Relaxed structures from a DFT study of Cu(dmap)2 adsorbed on Al-terminated θ-CuAl2(001) precovered with 1.1 dmap per nm²

They can include metastable forms and reference structures, such as a clean host or a free molecule. Learned potentials proposed many of the starting structures, and made any amorphous part.

A slab (Al80C20Cu31H48N4O4), relaxed in rev-vdW-DF2 with the first 60 atoms held:
187
Lattice="13.5152 0 0 0 13.5152 0 0 0 25" pbc="T T F"
Al 2.275 0.068 6
Al 5.474 0.428 6
Al 13.447 2.275 6
Al 3.131 2.635 6
Al 7.681 2.771 6
Al 10.88 3.131 6
Al 5.338 4.978 6
Al 8.537 5.338 6
Al 13.087 5.474 6
Al 2.771 5.834 6
Al 10.744 7.681 6
Al 0.428 8.041 6
Al 4.978 8.177 6
Al 8.177 8.537 6
Al 2.635 10.384 6
Al 5.834 10.744 6
Al 10.384 10.88 6
Al 0.068 11.24 6
Al 8.041 13.087 6
Al 11.24 13.447 6
Cu 0 0 7.218
Cu 9.461 1.352 7.218
Cu 5.406 2.703 7.218
Cu 1.352 4.055 7.218
Cu 10.812 5.406 7.218
Cu 6.758 6.758 7.218
Cu 2.703 8.109 7.218
Cu 12.164 9.461 7.218
Cu 8.109 10.812 7.218
Cu 4.055 12.164 7.218
Al 3.987 0.924 8.435
Al 7.186 1.284 8.435
Al 11.736 1.419 8.435
Al 1.419 1.779 8.435
Al 9.393 3.627 8.435
Al 12.591 3.987 8.435
Al 3.627 4.122 8.435
Al 6.826 4.482 8.435
Al 1.284 6.33 8.435
Al 4.482 6.69 8.435
Al 9.033 6.826 8.435
Al 12.232 7.186 8.435
Al 6.69 9.033 8.435
Al 9.889 9.393 8.435
Al 0.924 9.529 8.435
Al 4.122 9.889 8.435
Al 12.096 11.736 8.435
Al 1.779 12.096 8.435
Al 6.33 12.232 8.435
Al 9.529 12.591 8.435
Cu 0 0 9.653
Cu 9.461 1.352 9.653
Cu 5.406 2.703 9.653
Cu 1.352 4.055 9.653
Cu 10.812 5.406 9.653
Cu 6.758 6.758 9.653
Cu 2.703 8.109 9.653
Cu 12.164 9.461 9.653
Cu 8.109 10.812 9.653
Cu 4.055 12.164 9.653
Al 5.57 0.394 10.708
Al 10.677 7.694 10.746
Al 0.146 11.211 10.727
Al 2.259 0.103 10.794
Al 13.503 2.266 10.819
Al 3.1 2.642 10.823
Al 7.687 2.821 10.769
Al 10.933 3.12 10.753
Al 5.322 5.012 10.795
Al 8.517 5.382 10.832
Al 13.115 5.515 10.773
Al 2.795 5.841 10.782
Al 0.441 8.025 10.781
Al 2.662 10.359 10.828
Al 5.832 10.664 10.771
Al 10.363 10.884 10.83
Al 8.11 13.047 10.831
Al 11.226 13.418 10.796
Al 4.992 8.132 10.905
Al 8.122 8.546 10.851
Cu 5.354 2.726 12.095
Cu 1.366 4.059 12.136
Cu 10.772 5.451 12.12
Cu 2.778 8.1 12.146
Cu 12.144 9.458 12.097
Cu 4.011 12.187 12.089
Cu 0.026 0.06 12.185
Cu 9.45 1.284 12.157
Cu 6.765 6.8 12.216
Cu 8.133 10.794 12.188
Al 3.886 0.956 12.849
Al 12.022 11.768 12.847
Al 9.293 3.62 12.927
Al 7.092 1.275 12.995
Al 11.732 1.577 12.975
Al 12.558 4.058 12.996
Al 3.677 4.365 12.988
Al 12.341 7.165 13.004
Al 9.859 9.077 12.969
Al 4.306 9.934 13.016
Al 1.702 11.938 13.009
Al 6.283 12.274 12.962
Al 6.805 4.464 13.06
Al 1.337 6.357 13.107
Al 0.903 9.473 13.059
Al 8.974 6.568 13.419
Al 1.016 2.03 13.482
Al 4.587 6.807 13.476
Al 7.043 8.975 13.523
Al 9.088 12.711 13.492
O 2.67 1.347 14.214
O 10.798 12.113 14.214
Cu 5.039 9.157 15.068
O 4.844 6.999 15.285
O 7.225 9.071 15.35
H 4.505 13.274 15.485
C 2.696 0.924 15.585
H 9.711 4.172 15.574
H 12.972 11.069 15.556
C 11.049 12.083 15.627
H 2.076 0.005 15.673
H 10.027 1.098 15.677
H 8.296 1.463 15.705
H 12.889 3.992 15.737
H 1.088 4.479 15.68
H 11.22 5.934 15.658
N 9.132 6.21 15.661
H 10.719 7.632 15.714
H 2.103 8.582 15.666
H 11.574 9.979 15.707
N 8.736 12.918 15.694
H 6.675 13.313 15.744
H 12.282 1.71 15.83
N 0.748 2.393 15.778
H 7.965 4.443 15.808
H 7.1 11.578 15.839
H 4.766 1.48 15.903
H 2.907 6.605 15.928
H 9.163 8.812 15.942
H 2.282 10.322 15.94
H 11.507 13.046 15.915
H 13.508 0.433 16.047
H 7.093 6.665 15.971
H 9.295 10.941 16.047
C 11.982 10.951 16.027
C 4.103 0.612 16.054
C 9.065 0.786 16.105
C 0.377 3.775 16.134
C 8.966 4.802 16.084
C 10.485 6.628 16.09
H 2.718 2.955 16.223
H 4.33 4.571 16.17
C 7.378 12.59 16.172
C 13.245 1.469 16.305
C 3.945 6.683 16.326
C 8.144 8.524 16.272
C 9.686 11.944 16.273
C 2.072 2.073 16.351
C 8.07 6.987 16.368
C 2.403 9.335 16.408
N 3.813 9.143 16.793
C 4.317 5.342 16.956
H 4.099 0.347 17.124
H 12.118 10.946 17.122
H 9.095 0.862 17.21
H 0.369 3.902 17.235
H 9.107 4.725 17.182
H 10.562 6.61 17.195
H 1.742 9.257 17.297
H 4.05 11.173 17.28
H 7.343 12.644 17.279
H 13.158 1.568 17.405
H 1.986 1.851 17.434
H 5.325 5.394 17.399
H 8.122 6.689 17.436
C 4.008 7.798 17.377
H 9.75 12.068 17.373
H 7.797 10.199 17.625
H 3.6 5.048 17.74
C 7.9 9.108 17.666
H 5.012 7.777 17.833
C 4.189 10.191 17.754
H 5.243 10.082 18.037
H 6.979 8.691 18.102
H 3.262 7.617 18.18
H 8.734 8.858 18.342
H 3.561 10.143 18.668

A slab (Al80C20Cu31H48N4O4), relaxed in rev-vdW-DF2 with the first 60 atoms held:
187
Lattice="13.5152 0 0 0 13.5152 0 0 0 25" pbc="T T F"
Al 2.275 0.068 6
Al 5.474 0.428 6
Al 13.447 2.275 6
Al 3.131 2.635 6
Al 7.681 2.771 6
Al 10.88 3.131 6
Al 5.338 4.978 6
Al 8.537 5.338 6
Al 13.087 5.474 6
Al 2.771 5.834 6
Al 10.744 7.681 6
Al 0.428 8.041 6
Al 4.978 8.177 6
Al 8.177 8.537 6
Al 2.635 10.384 6
Al 5.834 10.744 6
Al 10.384 10.88 6
Al 0.068 11.24 6
Al 8.041 13.087 6
Al 11.24 13.447 6
Cu 0 0 7.218
Cu 9.461 1.352 7.218
Cu 5.406 2.703 7.218
Cu 1.352 4.055 7.218
Cu 10.812 5.406 7.218
Cu 6.758 6.758 7.218
Cu 2.703 8.109 7.218
Cu 12.164 9.461 7.218
Cu 8.109 10.812 7.218
Cu 4.055 12.164 7.218
Al 3.987 0.924 8.435
Al 7.186 1.284 8.435
Al 11.736 1.419 8.435
Al 1.419 1.779 8.435
Al 9.393 3.627 8.435
Al 12.591 3.987 8.435
Al 3.627 4.122 8.435
Al 6.826 4.482 8.435
Al 1.284 6.33 8.435
Al 4.482 6.69 8.435
Al 9.033 6.826 8.435
Al 12.232 7.186 8.435
Al 6.69 9.033 8.435
Al 9.889 9.393 8.435
Al 0.924 9.529 8.435
Al 4.122 9.889 8.435
Al 12.096 11.736 8.435
Al 1.779 12.096 8.435
Al 6.33 12.232 8.435
Al 9.529 12.591 8.435
Cu 0 0 9.653
Cu 9.461 1.352 9.653
Cu 5.406 2.703 9.653
Cu 1.352 4.055 9.653
Cu 10.812 5.406 9.653
Cu 6.758 6.758 9.653
Cu 2.703 8.109 9.653
Cu 12.164 9.461 9.653
Cu 8.109 10.812 9.653
Cu 4.055 12.164 9.653
Al 10.941 3.12 10.736
Al 2.537 10.427 10.7
Al 7.972 13.112 10.743
Al 2.269 0.142 10.778
Al 5.452 0.453 10.828
Al 13.503 2.257 10.846
Al 7.662 2.781 10.793
Al 5.326 4.967 10.781
Al 8.504 5.294 10.773
Al 13.105 5.42 10.828
Al 2.794 5.792 10.785
Al 10.687 7.697 10.752
Al 0.423 7.976 10.759
Al 5.012 8.169 10.814
Al 8.124 8.553 10.823
Al 5.853 10.711 10.794
Al 10.399 10.909 10.807
Al 13.509 11.281 10.829
Al 11.256 13.44 10.82
Al 3.115 2.674 10.901
Cu 9.472 1.352 12.107
Cu 10.84 5.36 12.117
Cu 6.746 6.771 12.147
Cu 2.771 8.074 12.097
Cu 12.185 9.491 12.138
Cu 4.085 12.153 12.084
Cu 5.331 2.713 12.152
Cu 1.339 3.996 12.214
Cu 8.095 10.771 12.184
Cu 13.465 13.511 12.199
Al 4.229 9.871 12.824
Al 11.76 1.773 12.943
Al 12.334 7.169 12.917
Al 9.629 12.571 12.881
Al 3.793 0.887 13.016
Al 9.269 3.652 13.006
Al 1.31 6.334 13.046
Al 4.431 6.411 12.968
Al 9.065 6.774 12.98
Al 9.914 9.252 13
Al 1.046 9.541 12.96
Al 1.815 12.063 12.989
Al 6.391 12.375 13.02
Al 7.193 1.33 13.077
Al 6.754 4.473 13.139
Al 12.652 4.275 13.425
Al 1.033 1.819 13.533
Al 3.507 3.983 13.486
Al 7.106 8.837 13.483
Al 12.526 11.515 13.484
O 5.422 9.486 14.213
O 10.867 12.192 14.238
Cu 3.017 1.636 15.063
O 3.221 3.798 15.289
H 4.051 8.411 15.327
H 11.804 0.138 15.363
H 9.378 0.675 15.407
O 0.815 1.716 15.364
C 4.925 9.074 15.498
C 11.065 12.838 15.512
H 12.003 6.711 15.585
H 0.369 9.328 15.62
H 5.939 2.195 15.742
H 10.855 3.294 15.735
N 12.499 4.654 15.664
H 10.424 5.011 15.661
N 7.377 8.607 15.685
H 12.107 9.201 15.675
H 7.189 10.727 15.744
H 3.695 10.833 15.713
N 12.862 11.174 15.738
H 1.436 11.406 15.714
H 12.373 2.092 15.806
H 0.223 6.372 15.802
H 8.045 6.601 15.777
H 5.886 7.175 15.848
H 9.335 7.833 15.818
H 1.004 4.114 15.94
H 8.841 10.099 15.868
H 0.545 12.933 15.888
H 5.744 0.456 15.998
H 5.136 4.182 16
C 11.131 4.293 16.099
C 12.727 6.052 16.088
C 6.022 8.226 16.15
C 12.974 9.743 16.081
C 9.783 13.418 16.079
C 13.377 2.303 16.229
H 3.695 6.215 16.215
C 8.326 7.587 16.176
C 7.802 9.932 16.188
C 0.566 11.876 16.192
H 9.017 12.637 16.208
C 4.446 10.28 16.3
C 0.022 3.831 16.352
C 4.086 4.103 16.362
C 11.658 11.75 16.389
C 5.613 1.44 16.469
H 5.262 10.976 16.543
H 10.906 10.95 16.485
N 4.193 1.637 16.813
C 3.694 5.438 16.994
H 9.983 0.366 17.059
H 11.059 4.324 17.204
H 12.599 6.132 17.187
H 13.027 9.611 17.18
H 3.977 9.943 17.238
H 8.312 7.556 17.283
H 5.964 8.283 17.255
H 7.737 9.971 17.293
H 0.663 11.797 17.294
H 3.924 13.119 17.278
H 6.248 1.507 17.378
C 3.981 2.977 17.4
H 0.003 4.12 17.424
H 2.678 5.379 17.415
H 11.902 12.12 17.402
H 13.381 0.583 17.573
C 13.449 1.676 17.622
C 3.774 0.584 17.75
H 2.961 2.997 17.817
H 4.394 5.729 17.796
H 2.709 0.7 17.99
H 0.88 1.942 18.12
H 4.697 3.149 18.233
H 12.624 2.048 18.251
H 4.364 0.623 18.69

A slab (Al80C20Cu31H48N4O4), relaxed in rev-vdW-DF2 with the first 60 atoms held:
187
Lattice="13.5152 0 0 0 13.5152 0 0 0 25" pbc="T T F"
Al 2.275 0.068 6
Al 5.474 0.428 6
Al 13.447 2.275 6
Al 3.131 2.635 6
Al 7.681 2.771 6
Al 10.88 3.131 6
Al 5.338 4.978 6
Al 8.537 5.338 6
Al 13.087 5.474 6
Al 2.771 5.834 6
Al 10.744 7.681 6
Al 0.428 8.041 6
Al 4.978 8.177 6
Al 8.177 8.537 6
Al 2.635 10.384 6
Al 5.834 10.744 6
Al 10.384 10.88 6
Al 0.068 11.24 6
Al 8.041 13.087 6
Al 11.24 13.447 6
Cu 0 0 7.218
Cu 9.461 1.352 7.218
Cu 5.406 2.703 7.218
Cu 1.352 4.055 7.218
Cu 10.812 5.406 7.218
Cu 6.758 6.758 7.218
Cu 2.703 8.109 7.218
Cu 12.164 9.461 7.218
Cu 8.109 10.812 7.218
Cu 4.055 12.164 7.218
Al 3.987 0.924 8.435
Al 7.186 1.284 8.435
Al 11.736 1.419 8.435
Al 1.419 1.779 8.435
Al 9.393 3.627 8.435
Al 12.591 3.987 8.435
Al 3.627 4.122 8.435
Al 6.826 4.482 8.435
Al 1.284 6.33 8.435
Al 4.482 6.69 8.435
Al 9.033 6.826 8.435
Al 12.232 7.186 8.435
Al 6.69 9.033 8.435
Al 9.889 9.393 8.435
Al 0.924 9.529 8.435
Al 4.122 9.889 8.435
Al 12.096 11.736 8.435
Al 1.779 12.096 8.435
Al 6.33 12.232 8.435
Al 9.529 12.591 8.435
Cu 0 0 9.653
Cu 9.461 1.352 9.653
Cu 5.406 2.703 9.653
Cu 1.352 4.055 9.653
Cu 10.812 5.406 9.653
Cu 6.758 6.758 9.653
Cu 2.703 8.109 9.653
Cu 12.164 9.461 9.653
Cu 8.109 10.812 9.653
Cu 4.055 12.164 9.653
Al 8.502 5.277 10.743
Al 2.287 0.09 10.794
Al 5.476 0.411 10.766
Al 13.455 2.284 10.805
Al 7.653 2.777 10.819
Al 10.911 3.151 10.757
Al 5.303 4.974 10.778
Al 13.097 5.423 10.826
Al 2.789 5.801 10.781
Al 10.72 7.717 10.81
Al 0.422 7.985 10.758
Al 4.957 8.172 10.807
Al 8.186 8.547 10.812
Al 2.63 10.408 10.803
Al 5.812 10.704 10.77
Al 10.372 10.859 10.814
Al 0.094 11.275 10.798
Al 7.989 13.092 10.767
Al 11.227 13.447 10.796
Al 3.112 2.618 10.935
Cu 13.5 0.07 12.132
Cu 9.422 1.406 12.111
Cu 5.361 2.722 12.137
Cu 10.837 5.421 12.143
Cu 6.745 6.758 12.095
Cu 2.694 8.165 12.147
Cu 4.01 12.108 12.103
Cu 1.354 3.968 12.209
Cu 12.128 9.5 12.204
Cu 8.113 10.783 12.151
Al 9.046 6.905 12.86
Al 12.433 7.184 12.935
Al 0.977 9.793 12.894
Al 11.687 1.746 12.965
Al 9.273 3.711 13.039
Al 4.411 6.474 12.975
Al 6.497 9.068 12.961
Al 11.983 11.86 12.987
Al 9.504 12.662 12.991
Al 4.199 0.816 13.128
Al 7.141 1.2 13.051
Al 6.768 4.505 13.108
Al 1.384 6.289 13.069
Al 6.293 12.208 13.056
Al 4.072 9.906 13.274
Al 3.547 3.98 13.444
Al 12.658 4.3 13.421
Al 1.97 12.774 13.368
Al 0.862 1.901 13.539
Al 9.965 9.82 13.493
O 1.43 11.138 14.221
O 9.422 8.083 14.255
Cu 2.849 1.205 15.04
O 3.365 3.431 15.181
O 0.734 1.716 15.359
H 7.105 7.313 15.507
H 2.261 8.288 15.454
H 8.225 5.939 15.568
H 12.344 6.803 15.625
H 3.927 7.727 15.596
N 3.729 9.818 15.608
C 1.429 10.903 15.638
H 12.296 2.184 15.684
N 12.601 4.706 15.739
H 10.562 5.213 15.655
C 9.195 7.889 15.661
N 9.958 10.225 15.717
H 5.34 3.398 15.83
H 11.627 8.914 15.844
H 0.931 9.929 15.809
H 12.005 10.64 15.828
H 8.606 11.852 15.761
H 10.332 12.304 15.786
H 5.805 1.355 15.887
H 10.861 3.482 15.864
H 4.605 5.735 15.901
H 0.502 6.274 15.872
H 5.722 9.191 15.851
H 7.966 9.633 15.893
H 5.489 10.952 15.92
H 3.321 11.848 15.889
H 13.217 12.19 15.868
C 8.039 6.95 15.965
C 3.217 8.481 15.959
H 1.042 4.013 16.083
H 10.119 7.462 16.099
C 13.269 2.291 16.207
C 4.318 3.624 16.21
C 11.204 4.48 16.162
C 12.974 6.071 16.151
C 8.953 9.274 16.232
C 11.306 9.894 16.219
C 5.06 9.984 16.222
C 2.861 10.877 16.15
C 9.594 11.584 16.166
H 1.227 12.957 16.292
C 0.023 3.786 16.439
C 0.671 12.009 16.356
H 5.336 13.251 16.412
C 5.35 0.793 16.712
C 4.318 5.063 16.722
N 3.972 1.252 16.961
H 3.311 5.347 17.069
H 7.903 6.87 17.056
H 3.101 8.383 17.058
H 12.846 6.181 17.248
H 11.108 4.594 17.261
H 8.967 9.254 17.34
H 4.986 9.931 17.327
H 11.326 9.901 17.326
H 2.835 10.789 17.259
H 9.565 11.622 17.273
H 12.946 0.489 17.381
C 3.972 2.677 17.353
H 0.506 11.755 17.416
C 13.151 1.554 17.537
H 13.489 4.024 17.523
H 5.035 5.191 17.549
H 5.974 0.908 17.624
H 2.954 2.925 17.701
H 3.46 12.912 17.828
C 3.409 0.465 18.067
H 0.556 1.657 18.134
H 12.323 1.982 18.125
H 2.361 0.742 18.23
H 4.673 2.829 18.202
H 3.977 0.639 19.005

A slab (Al80C20Cu31H48N4O4, net moment 0.9 μB), relaxed in rev-vdW-DF2 with the first 60 atoms held:
187
Lattice="13.5152 0 0 0 13.5152 0 0 0 35" pbc="T T F"
Al 2.275 0.068 6
Al 5.474 0.428 6
Al 13.447 2.275 6
Al 3.131 2.635 6
Al 7.681 2.771 6
Al 10.88 3.131 6
Al 5.338 4.978 6
Al 8.537 5.338 6
Al 13.087 5.474 6
Al 2.771 5.834 6
Al 10.744 7.681 6
Al 0.428 8.041 6
Al 4.978 8.177 6
Al 8.177 8.537 6
Al 2.635 10.384 6
Al 5.834 10.744 6
Al 10.384 10.88 6
Al 0.068 11.24 6
Al 8.041 13.087 6
Al 11.24 13.447 6
Cu 0 0 7.218
Cu 9.461 1.352 7.218
Cu 5.406 2.703 7.218
Cu 1.352 4.055 7.218
Cu 10.812 5.406 7.218
Cu 6.758 6.758 7.218
Cu 2.703 8.109 7.218
Cu 12.164 9.461 7.218
Cu 8.109 10.812 7.218
Cu 4.055 12.164 7.218
Al 3.987 0.924 8.435
Al 7.186 1.284 8.435
Al 11.736 1.419 8.435
Al 1.419 1.779 8.435
Al 9.393 3.627 8.435
Al 12.591 3.987 8.435
Al 3.627 4.122 8.435
Al 6.826 4.482 8.435
Al 1.284 6.33 8.435
Al 4.482 6.69 8.435
Al 9.033 6.826 8.435
Al 12.232 7.186 8.435
Al 6.69 9.033 8.435
Al 9.889 9.393 8.435
Al 0.924 9.529 8.435
Al 4.122 9.889 8.435
Al 12.096 11.736 8.435
Al 1.779 12.096 8.435
Al 6.33 12.232 8.435
Al 9.529 12.591 8.435
Cu 0 0 9.653
Cu 9.461 1.352 9.653
Cu 5.406 2.703 9.653
Cu 1.352 4.055 9.653
Cu 10.812 5.406 9.653
Cu 6.758 6.758 9.653
Cu 2.703 8.109 9.653
Cu 12.164 9.461 9.653
Cu 8.109 10.812 9.653
Cu 4.055 12.164 9.653
Al 2.297 0.093 10.788
Al 5.476 0.426 10.804
Al 13.42 2.267 10.804
Al 3.128 2.627 10.798
Al 7.689 2.792 10.798
Al 10.885 3.107 10.812
Al 5.31 4.987 10.792
Al 8.524 5.333 10.806
Al 13.11 5.532 10.755
Al 2.769 5.832 10.814
Al 10.745 7.667 10.817
Al 0.444 8.035 10.812
Al 4.959 8.196 10.802
Al 8.239 8.509 10.757
Al 2.695 10.363 10.839
Al 5.802 10.734 10.809
Al 10.399 10.922 10.77
Al 0.122 11.228 10.765
Al 8.01 13.118 10.781
Al 11.253 13.498 10.827
Cu 5.404 2.712 12.094
Cu 1.336 4.027 12.121
Cu 10.801 5.39 12.122
Cu 6.735 6.767 12.12
Cu 12.14 9.425 12.102
Cu 8.074 10.801 12.104
Cu 13.458 0.054 12.169
Cu 9.503 1.366 12.17
Cu 2.732 8.142 12.184
Cu 4.071 12.117 12.176
Al 12.547 3.877 12.869
Al 6.558 9.064 12.857
Al 1.585 1.715 13.021
Al 9.23 3.685 13.031
Al 4.424 6.53 13.026
Al 0.874 9.599 13.026
Al 12.035 11.688 13
Al 1.722 12.089 12.977
Al 6.395 12.402 13.021
Al 9.543 12.528 12.979
Al 4.071 0.907 13.144
Al 7.204 1.374 13.136
Al 3.597 4.057 13.139
Al 6.754 4.51 13.13
Al 1.254 6.313 13.087
Al 9.03 6.847 13.099
Al 12.286 7.142 13.082
Al 9.85 9.338 13.059
Al 11.558 0.972 13.543
Al 3.666 10.052 13.548
O 12.131 2.689 14.234
O 5.388 9.49 14.234
C 12.391 2.861 15.643
H 12.925 4.965 15.568
H 7.706 8.769 15.554
C 5.588 9.25 15.643
N 11.44 0.587 15.724
H 1.591 8.878 15.738
N 3.29 10.138 15.739
H 12.633 12.361 15.725
H 9.337 0.34 15.824
H 0.045 0.361 15.799
H 13.435 2.546 15.838
H 3.136 8.009 15.773
H 7.351 10.501 15.812
H 1.488 11.234 15.804
H 10.278 12.335 15.768
H 11.191 4.655 15.862
H 5.307 8.199 15.853
H 2.971 12.229 15.874
C 12.211 4.303 16.082
C 7.03 9.477 16.061
H 10.39 2.343 16.191
C 2.606 8.89 16.16
H 5.019 11.239 16.186
C 2.503 11.296 16.219
C 10.247 13.352 16.182
C 12.654 13.37 16.161
C 11.406 1.94 16.336
C 4.645 10.213 16.339
H 7.135 9.321 17.146
H 12.391 4.387 17.166
H 2.55 8.84 17.263
H 2.456 11.29 17.324
H 10.233 13.303 17.285
H 12.677 13.298 17.264
H 11.607 1.876 17.42
H 4.596 10.012 17.425
H 10.144 1.362 19.344
H 10.964 2.87 19.856
C 10.267 2.075 20.172
H 9.283 2.522 20.379
H 11.793 0.934 21.165
C 10.773 1.33 21.409
H 7.964 12.291 21.462
O 9.901 0.299 21.748
H 9.907 10.939 21.767
H 6.933 11.071 22.31
H 11.707 3.059 22.434
C 7.576 11.965 22.435
C 10.91 2.302 22.591
H 8.962 9.677 22.64
H 9.947 2.825 22.709
C 9.544 10.613 22.75
H 6.978 12.781 22.861
H 12.81 0.493 23.065
N 8.709 11.68 23.323
H 10.404 10.421 23.403
Cu 9.937 13.361 23.58
N 11.147 1.544 23.839
C 12.535 1.073 23.955
H 13.232 1.929 24.053
C 8.287 11.38 24.711
H 12.616 0.43 24.84
H 7.888 10.347 24.783
H 9.724 2.625 24.95
C 10.768 2.298 25.041
H 7.479 12.086 24.963
H 11.416 3.187 25.173
O 10.022 12.879 25.397
H 10.201 10.813 25.541
C 9.453 11.635 25.676
H 10.85 1.637 25.912
C 8.968 11.574 27.123
H 8.209 12.353 27.297
H 8.535 10.59 27.366
H 9.81 11.76 27.804

A slab (Al80C10Cu30H24N2O2), relaxed in rev-vdW-DF2 with the first 60 atoms held:
148
Lattice="13.5152 0 0 0 13.5152 0 0 0 25" pbc="T T F"
Al 2.275 0.068 6
Al 5.474 0.428 6
Al 13.447 2.275 6
Al 3.131 2.635 6
Al 7.681 2.771 6
Al 10.88 3.131 6
Al 5.338 4.978 6
Al 8.537 5.338 6
Al 13.087 5.474 6
Al 2.771 5.834 6
Al 10.744 7.681 6
Al 0.428 8.041 6
Al 4.978 8.177 6
Al 8.177 8.537 6
Al 2.635 10.384 6
Al 5.834 10.744 6
Al 10.384 10.88 6
Al 0.068 11.24 6
Al 8.041 13.087 6
Al 11.24 13.447 6
Cu 0 0 7.218
Cu 9.461 1.352 7.218
Cu 5.406 2.703 7.218
Cu 1.352 4.055 7.218
Cu 10.812 5.406 7.218
Cu 6.758 6.758 7.218
Cu 2.703 8.109 7.218
Cu 12.164 9.461 7.218
Cu 8.109 10.812 7.218
Cu 4.055 12.164 7.218
Al 3.987 0.924 8.435
Al 7.186 1.284 8.435
Al 11.736 1.419 8.435
Al 1.419 1.779 8.435
Al 9.393 3.627 8.435
Al 12.591 3.987 8.435
Al 3.627 4.122 8.435
Al 6.826 4.482 8.435
Al 1.284 6.33 8.435
Al 4.482 6.69 8.435
Al 9.033 6.826 8.435
Al 12.232 7.186 8.435
Al 6.69 9.033 8.435
Al 9.889 9.393 8.435
Al 0.924 9.529 8.435
Al 4.122 9.889 8.435
Al 12.096 11.736 8.435
Al 1.779 12.096 8.435
Al 6.33 12.232 8.435
Al 9.529 12.591 8.435
Cu 0 0 9.653
Cu 9.461 1.352 9.653
Cu 5.406 2.703 9.653
Cu 1.352 4.055 9.653
Cu 10.812 5.406 9.653
Cu 6.758 6.758 9.653
Cu 2.703 8.109 9.653
Cu 12.164 9.461 9.653
Cu 8.109 10.812 9.653
Cu 4.055 12.164 9.653
Al 5.569 0.404 10.713
Al 2.255 0.096 10.807
Al 13.492 2.27 10.825
Al 3.103 2.628 10.814
Al 7.697 2.784 10.81
Al 10.911 3.116 10.777
Al 5.324 4.991 10.804
Al 8.524 5.315 10.804
Al 13.111 5.527 10.771
Al 2.785 5.838 10.813
Al 10.712 7.693 10.794
Al 0.416 8.046 10.8
Al 4.979 8.178 10.805
Al 8.173 8.531 10.813
Al 2.626 10.373 10.813
Al 5.822 10.694 10.787
Al 10.367 10.908 10.817
Al 0.117 11.218 10.752
Al 8.111 13.06 10.838
Al 11.225 13.435 10.809
Cu 5.374 2.723 12.108
Cu 10.787 5.429 12.094
Cu 6.754 6.74 12.106
Cu 2.701 8.113 12.109
Cu 12.125 9.48 12.115
Cu 3.988 12.152 12.117
Cu 0.025 0.066 12.189
Cu 9.449 1.281 12.183
Cu 1.372 4.055 12.155
Cu 8.107 10.822 12.167
Al 3.884 0.947 12.849
Al 12.005 11.793 12.874
Al 6.257 12.311 12.946
Al 7.112 1.272 13.033
Al 11.726 1.574 13.002
Al 12.555 4.047 12.983
Al 3.679 4.296 13.03
Al 9.82 9.24 13.023
Al 1.681 11.937 13.036
Al 9.365 3.628 13.078
Al 6.869 4.459 13.088
Al 1.226 6.378 13.07
Al 4.51 6.763 13.149
Al 8.994 6.774 13.137
Al 12.246 7.192 13.078
Al 6.637 9.009 13.083
Al 0.88 9.461 13.127
Al 4.159 9.87 13.092
Al 1.009 2.016 13.51
Al 9.06 12.667 13.527
O 2.696 1.376 14.223
O 10.802 12.161 14.253
H 4.987 0.645 15.491
C 2.915 1.248 15.64
H 11.738 9.966 15.638
H 13.022 11.198 15.574
N 0.701 2.326 15.719
H 4.757 2.396 15.722
H 12.505 3.568 15.746
H 0.55 4.44 15.697
H 7.155 11.042 15.668
C 11.005 12.011 15.672
N 8.61 12.581 15.71
H 6.503 12.702 15.716
H 12.429 1.244 15.831
H 0.375 0.229 15.902
H 2.565 0.242 15.947
H 9.698 0.888 15.921
H 7.936 1.056 15.89
H 9.377 10.644 15.934
C 4.379 1.402 16.01
H 2.521 3.313 16.028
C 12.041 10.955 16.015
C 0.022 3.576 16.125
C 7.29 12.043 16.101
H 11.341 12.986 16.067
C 13.448 1.177 16.239
C 9.646 11.668 16.247
C 8.76 0.432 16.264
C 2.072 2.336 16.276
H 4.509 1.265 17.096
H 12.165 10.897 17.108
H 0.008 3.658 17.227
H 7.217 11.984 17.203
H 13.41 1.202 17.345
H 8.736 0.404 17.369
H 2.043 2.23 17.378
H 9.66 11.709 17.353
